Relaxed structures: P6/mmm NdGa2(0001) on Fm-3m CoSi2(110)

5 cells of NdGa2(0001) on 4 of CoSi2(110), with [1-100] along [1-10]; the film is strained by +2.4% and +0.3% in the plane and −1.5% along its normal. The learned potential PET-MAD placed the film on the substrate, for up to three pairs of terminations. DFT then relaxed up to 6 Å on each side of the interface, with the rest of the substrate held and the rest of the film rigid, and the same atoms of each slab alone.

The interface (28 Co, 30 Ga, 15 Nd and 56 Si atoms), relaxed in r2SCAN+rVV10:
129
Lattice="-7.5065 0 0 -3.7533 -10.6159 0 0 0 38.4" pbc="T T F"
Co -7.511 -10.613 7.092
Co -3.758 -10.613 7.092
Co -7.511 -5.305 7.092
Co -3.758 -5.305 7.092
Si -9.386 -9.337 7.161
Si -5.633 -9.337 7.161
Si -9.386 -6.584 7.155
Si -5.633 -6.584 7.155
Si -5.633 -4.029 7.161
Si -1.879 -4.029 7.161
Si -5.633 -1.276 7.155
Si -1.88 -1.276 7.155
Si -7.506 -9.294 8.935
Si -3.753 -9.294 8.935
Si -7.507 -6.623 8.935
Si -3.753 -6.623 8.935
Si -7.506 -3.986 8.935
Si -3.753 -3.986 8.935
Si -7.507 -1.315 8.935
Si -3.753 -1.315 8.935
Co -9.384 -7.959 8.961
Co -5.631 -7.959 8.961
Co -5.631 -2.651 8.961
Co -1.877 -2.651 8.961
Si -9.384 -9.289 10.835
Si -5.63 -9.289 10.835
Si -9.383 -6.629 10.837
Si -5.63 -6.629 10.837
Co -7.509 -5.307 10.802
Co -3.755 -5.307 10.802
Si -5.63 -3.981 10.835
Si -1.877 -3.981 10.835
Si -5.63 -1.321 10.837
Si -1.877 -1.321 10.837
Co -3.755 0.001 10.802
Co -0.002 0.001 10.802
Si -7.506 -9.289 12.686
Si -3.753 -9.289 12.686
Co -9.383 -7.962 12.686
Co -5.63 -7.962 12.686
Si -7.507 -6.635 12.686
Si -3.753 -6.635 12.686
Si -7.507 -3.981 12.686
Si -3.753 -3.981 12.686
Co -5.63 -2.654 12.686
Co -1.877 -2.654 12.686
Si -7.506 -1.327 12.686
Si -3.753 -1.327 12.686
Si -9.376 -9.289 14.559
Si -5.643 -9.287 14.565
Si -9.382 -6.636 14.562
Si -5.623 -6.637 14.564
Co -7.506 -5.31 14.576
Co -3.755 -5.313 14.582
Si -5.63 -3.99 14.554
Si -1.885 -3.992 14.555
Si -5.614 -1.324 14.559
Si -1.881 -1.325 14.555
Co -7.505 0 14.582
Co -3.751 0.001 14.59
Si -3.748 -9.23 16.385
Co -9.376 -7.963 16.434
Co -5.635 -7.959 16.441
Si -7.511 -6.665 16.401
Si -7.502 -3.982 16.436
Si -3.747 -3.988 16.439
Co -5.617 -2.663 16.424
Co -1.887 -2.663 16.421
Si -7.509 -1.386 16.387
Si -7.501 -9.325 16.5
Si -3.755 -6.613 16.48
Si -3.755 -1.307 16.476
Co -7.505 -0.007 18.159
Si -9.415 -9.269 18.304
Si -5.602 -9.272 18.305
Si -9.355 -6.668 18.313
Si -5.649 -6.668 18.326
Co -7.507 -5.337 18.27
Si -5.626 -3.957 18.307
Si -1.88 -3.955 18.308
Si -5.638 -1.359 18.296
Si -1.856 -1.359 18.294
Co -3.751 -5.278 18.396
Co -3.75 -0.024 18.484
Nd -3.747 -2.478 20.53
Nd -7.499 -8.6 20.628
Nd -7.49 -0.257 20.732
Nd -3.742 -6.696 20.76
Nd -7.475 -4.53 20.774
Ga -9.976 -8.781 22.789
Ga -5.004 -8.782 22.84
Ga -6.231 -6.635 22.824
Ga -2.492 -4.517 22.835
Ga -6.221 -2.392 22.772
Ga -1.253 -2.389 22.797
Ga -4.963 -0.276 22.832
Ga -2.511 -0.275 22.781
Ga -8.749 -6.636 22.872
Ga -4.973 -4.518 22.87
Nd -7.487 -0.283 24.949
Nd -7.49 -8.771 24.957
Nd -3.737 -6.656 24.968
Nd -7.487 -4.506 24.958
Nd -3.734 -2.395 24.951
Ga -9.994 -8.769 27.018
Ga -4.983 -8.771 27.016
Ga -8.736 -6.647 27.016
Ga -6.241 -6.646 27.018
Ga -4.983 -4.524 27.016
Ga -2.488 -4.523 27.018
Ga -6.241 -2.4 27.018
Ga -1.23 -2.401 27.016
Ga -4.983 -0.278 27.016
Ga -2.488 -0.277 27.018
Nd -7.483 -8.77 29.223
Nd -3.729 -6.647 29.223
Nd -7.483 -4.524 29.223
Nd -3.729 -2.401 29.223
Nd -7.483 -0.277 29.223
Ga -9.994 -8.779 31.102
Ga -4.981 -8.778 31.102
Ga -8.735 -6.655 31.102
Ga -6.241 -6.655 31.102
Ga -4.981 -4.532 31.102
Ga -2.487 -4.532 31.102
Ga -6.241 -2.409 31.102
Ga -1.228 -2.409 31.102
Ga -4.981 -0.286 31.102
Ga -2.487 -0.286 31.102

The strained slab of P6/mmm NdGa2(0001) alone (30 Ga and 15 Nd atoms), relaxed in r2SCAN+rVV10:
45
Lattice="-7.5065 0 0 -3.7533 -10.6159 0 0 0 24" pbc="T T F"
Nd -7.477 -8.799 7.079
Nd -3.724 -6.676 7.079
Nd -7.478 -4.554 7.079
Nd -3.723 -2.43 7.08
Nd -7.479 -0.306 7.079
Ga -9.983 -8.8 8.935
Ga -4.973 -8.798 8.927
Ga -8.727 -6.675 8.927
Ga -6.229 -6.677 8.935
Ga -4.973 -4.552 8.925
Ga -2.476 -4.554 8.935
Ga -6.229 -2.431 8.935
Ga -1.22 -2.429 8.926
Ga -4.973 -0.305 8.924
Ga -2.476 -0.308 8.935
Nd -7.478 -8.8 11.107
Nd -3.725 -6.677 11.107
Nd -7.478 -4.553 11.107
Nd -3.725 -2.43 11.107
Nd -7.478 -0.307 11.107
Ga -9.983 -8.799 13.149
Ga -4.972 -8.8 13.147
Ga -8.725 -6.677 13.147
Ga -6.23 -6.676 13.149
Ga -4.972 -4.554 13.147
Ga -2.477 -4.553 13.149
Ga -6.23 -2.43 13.149
Ga -1.219 -2.431 13.147
Ga -4.972 -0.307 13.147
Ga -2.477 -0.306 13.149
Nd -7.472 -8.8 15.354
Nd -3.719 -6.676 15.354
Nd -7.472 -4.553 15.354
Nd -3.719 -2.43 15.354
Nd -7.472 -0.307 15.354
Ga -9.983 -8.808 17.233
Ga -4.97 -8.808 17.233
Ga -8.723 -6.685 17.233
Ga -6.23 -6.685 17.233
Ga -4.97 -4.562 17.233
Ga -2.476 -4.562 17.233
Ga -6.23 -2.439 17.233
Ga -1.217 -2.438 17.233
Ga -4.97 -0.315 17.233
Ga -2.476 -0.316 17.233

The interface (28 Co, 30 Ga, 15 Nd and 56 Si atoms), relaxed in r2SCAN+rVV10:
129
Lattice="-7.5065 0 0 -3.7533 -10.6159 0 0 0 38.4" pbc="T T F"
Co -7.511 -10.613 7.152
Co -3.758 -10.613 7.152
Si -9.386 -9.337 7.221
Si -5.633 -9.337 7.221
Si -9.386 -6.584 7.216
Si -5.633 -6.584 7.216
Co -7.511 -5.305 7.152
Co -3.758 -5.305 7.152
Si -5.633 -4.029 7.221
Si -1.879 -4.029 7.221
Si -5.633 -1.276 7.216
Si -1.88 -1.276 7.216
Si -7.506 -9.294 8.995
Si -3.753 -9.294 8.995
Co -9.384 -7.959 9.021
Co -5.631 -7.959 9.021
Si -7.507 -6.623 8.995
Si -3.753 -6.623 8.995
Si -7.506 -3.986 8.995
Si -3.753 -3.986 8.995
Co -5.631 -2.651 9.021
Co -1.877 -2.651 9.021
Si -7.507 -1.315 8.995
Si -3.753 -1.315 8.995
Si -9.384 -9.289 10.895
Si -5.63 -9.289 10.895
Si -9.383 -6.629 10.897
Si -5.63 -6.629 10.897
Co -7.509 -5.307 10.862
Co -3.755 -5.307 10.862
Si -5.63 -3.981 10.895
Si -1.877 -3.981 10.895
Si -5.63 -1.321 10.897
Si -1.877 -1.321 10.897
Co -3.755 0.001 10.862
Co -0.002 0.001 10.862
Si -7.506 -9.289 12.746
Si -3.753 -9.289 12.746
Co -9.383 -7.962 12.746
Co -5.63 -7.962 12.746
Si -7.507 -6.635 12.746
Si -3.753 -6.635 12.746
Si -7.507 -3.981 12.746
Si -3.753 -3.981 12.746
Co -5.63 -2.654 12.746
Co -1.877 -2.654 12.746
Si -7.506 -1.327 12.746
Si -3.753 -1.327 12.746
Si -9.387 -9.291 14.627
Si -5.631 -9.296 14.604
Si -9.379 -6.646 14.635
Si -5.627 -6.636 14.624
Co -7.506 -5.309 14.617
Co -3.753 -5.309 14.616
Si -5.633 -3.971 14.634
Si -1.879 -3.98 14.623
Si -5.625 -1.327 14.628
Si -1.874 -1.321 14.605
Co -7.506 -0.003 14.636
Co -3.754 0.001 14.636
Si -7.506 -9.332 16.516
Si -3.751 -9.333 16.514
Co -5.628 -7.99 16.51
Si -7.512 -6.632 16.467
Si -3.747 -6.63 16.465
Si -7.5 -3.988 16.468
Si -3.758 -3.989 16.466
Co -1.878 -2.63 16.51
Si -7.505 -1.288 16.516
Si -3.754 -1.286 16.513
Co -9.384 -8.006 16.563
Co -5.628 -2.614 16.564
Si -5.63 -6.578 18.226
Si -1.874 -4.043 18.225
Si -9.383 -9.355 18.332
Si -5.63 -9.326 18.291
Si -9.38 -6.59 18.294
Si -5.631 -4.031 18.294
Si -5.629 -1.266 18.334
Si -1.875 -1.296 18.292
Co -7.506 -5.311 18.354
Co -3.752 -5.311 18.351
Co -7.505 -0.004 18.539
Co -3.753 -0.002 18.539
Ga -6.904 -8.646 20.43
Ga -4.354 -8.648 20.423
Ga -8.108 -1.982 20.431
Ga -3.149 -1.98 20.424
Ga -8.076 -6.443 20.471
Ga -3.182 -6.44 20.469
Ga -6.934 -4.184 20.473
Ga -4.323 -4.187 20.471
Ga -6.854 -0.004 20.972
Ga -4.404 -0.008 20.972
Nd -9.379 -8.367 22.546
Nd -5.63 -6.426 22.46
Nd -1.874 -4.204 22.461
Nd -5.632 -2.261 22.547
Nd -1.876 -0.006 22.655
Ga -6.877 -8.499 24.667
Ga -4.382 -8.498 24.669
Ga -8.135 -6.375 24.669
Ga -3.124 -6.376 24.667
Ga -6.877 -4.253 24.667
Ga -4.382 -4.252 24.669
Ga -8.135 -2.129 24.669
Ga -3.124 -2.13 24.667
Ga -6.877 -0.007 24.667
Ga -4.382 -0.006 24.669
Nd -9.377 -8.498 26.846
Nd -5.623 -6.375 26.846
Nd -1.87 -4.252 26.846
Nd -5.623 -2.129 26.846
Nd -1.87 -0.006 26.846
Ga -6.875 -8.503 29.161
Ga -4.382 -8.503 29.163
Ga -8.136 -6.38 29.163
Ga -3.122 -6.38 29.161
Ga -6.875 -4.256 29.161
Ga -4.382 -4.256 29.163
Ga -8.136 -2.133 29.163
Ga -3.122 -2.133 29.161
Ga -6.875 -0.01 29.161
Ga -4.382 -0.01 29.163
Nd -9.384 -8.498 31.083
Nd -5.631 -6.375 31.083
Nd -1.878 -4.252 31.083
Nd -5.631 -2.129 31.083
Nd -1.878 -0.005 31.083

The strained slab of P6/mmm NdGa2(0001) alone (30 Ga and 15 Nd atoms), relaxed in r2SCAN+rVV10:
45
Lattice="-7.5065 0 0 -3.7533 -10.6159 0 0 0 24" pbc="T T F"
Ga -6.886 -8.509 6.894
Ga -4.376 -8.508 6.894
Ga -8.13 -6.385 6.894
Ga -3.133 -6.386 6.894
Ga -6.886 -4.262 6.894
Ga -4.376 -4.262 6.894
Ga -8.13 -2.139 6.894
Ga -3.133 -2.139 6.894
Ga -6.886 -0.016 6.894
Ga -4.376 -0.016 6.894
Nd -9.384 -8.509 8.683
Nd -5.631 -6.385 8.683
Nd -1.878 -4.262 8.683
Nd -5.631 -2.139 8.683
Nd -1.878 -0.016 8.683
Ga -6.88 -8.509 10.83
Ga -4.385 -8.508 10.832
Ga -8.138 -6.385 10.832
Ga -3.127 -6.386 10.83
Ga -6.88 -4.263 10.83
Ga -4.385 -4.261 10.832
Ga -8.138 -2.138 10.832
Ga -3.127 -2.139 10.83
Ga -6.88 -0.016 10.83
Ga -4.385 -0.015 10.832
Nd -9.379 -8.508 13.009
Nd -5.626 -6.385 13.009
Nd -1.873 -4.261 13.009
Nd -5.626 -2.138 13.009
Nd -1.873 -0.015 13.009
Ga -6.878 -8.512 15.324
Ga -4.385 -8.512 15.326
Ga -8.138 -6.389 15.326
Ga -3.125 -6.389 15.324
Ga -6.878 -4.266 15.324
Ga -4.385 -4.266 15.326
Ga -8.138 -2.143 15.326
Ga -3.125 -2.142 15.324
Ga -6.878 -0.019 15.324
Ga -4.385 -0.019 15.326
Nd -9.387 -8.508 17.246
Nd -5.633 -6.384 17.246
Nd -1.88 -4.261 17.246
Nd -5.633 -2.138 17.246
Nd -1.88 -0.015 17.246
